Relaxed structures: Cmcm ZrGe2(010) on P6222 CrSi2(10-10)

6 cells of ZrGe2(010) on 3 of CrSi2(10-10), with [100] along [1-21-3]; the film is strained by +0.9% and −4.8% in the plane and +1.8% along its normal. The learned potential PET-MAD placed the film on the substrate, for up to three pairs of terminations. DFT then relaxed up to 6 Å on each side of the interface, with the rest of the substrate held and the rest of the film rigid, and the same atoms of each slab alone.

The strained slab of Cmcm ZrGe2(010) alone (48 Ge and 24 Zr atoms), relaxed in r2SCAN+rVV10:
72
Lattice="4.3608 6.3101 0 -8.7215 6.3101 0 0 0 25.92" pbc="T T F"
Ge -0.528 2.06 6.513
Ge -3.435 4.163 6.513
Ge 1.653 5.215 6.513
Ge -6.342 6.266 6.513
Ge -1.254 7.318 6.513
Ge -4.162 9.421 6.513
Ge -0.891 4.689 6.573
Ge -3.798 6.792 6.573
Ge 1.29 7.844 6.573
Ge -6.705 8.895 6.573
Ge -1.618 9.947 6.573
Ge -4.525 12.05 6.573
Zr 0.562 3.635 8.936
Zr -2.345 5.739 8.936
Zr 2.743 6.791 8.936
Zr -5.252 7.842 8.936
Zr -0.165 8.894 8.936
Zr -3.072 10.997 8.936
Ge -1.982 3.11 9.458
Ge -4.889 5.213 9.458
Ge 0.199 6.265 9.458
Ge -7.796 7.316 9.458
Ge -2.709 8.368 9.458
Ge -5.616 10.471 9.458
Ge -0.529 2.059 11.306
Ge -3.436 4.162 11.306
Ge 1.652 5.214 11.306
Ge -6.343 6.265 11.306
Ge -1.255 7.317 11.306
Ge -4.162 9.42 11.306
Zr -0.891 4.688 12.073
Zr -3.798 6.791 12.073
Zr 1.289 7.843 12.073
Zr -6.706 8.894 12.073
Zr -1.618 9.946 12.073
Zr -4.525 12.049 12.073
Ge -1.981 3.109 14.254
Ge 0.561 3.633 14.293
Ge -4.888 5.212 14.254
Ge -2.346 5.736 14.293
Ge 0.199 6.264 14.254
Ge 2.742 6.788 14.293
Ge -7.795 7.316 14.254
Ge -5.253 7.84 14.293
Ge -2.708 8.367 14.254
Ge -0.165 8.891 14.293
Ge -5.615 10.471 14.254
Ge -3.073 10.995 14.293
Zr -0.532 2.055 16.446
Zr -3.439 4.159 16.446
Zr 1.648 5.211 16.446
Zr -6.347 6.262 16.446
Zr -1.259 7.314 16.446
Zr -4.166 9.417 16.446
Ge -0.895 4.685 17.289
Ge -3.802 6.788 17.289
Ge 1.285 7.84 17.289
Ge -6.71 8.892 17.289
Ge -1.622 9.943 17.289
Ge -4.529 12.047 17.289
Zr -1.985 3.107 19.307
Zr -4.892 5.21 19.307
Zr 0.196 6.262 19.307
Zr -7.799 7.313 19.307
Zr -2.712 8.365 19.307
Zr -5.619 10.468 19.307
Ge 0.559 3.63 19.393
Ge -2.348 5.733 19.393
Ge 2.74 6.785 19.393
Ge -5.255 7.837 19.393
Ge -0.167 8.888 19.393
Ge -3.075 10.992 19.393
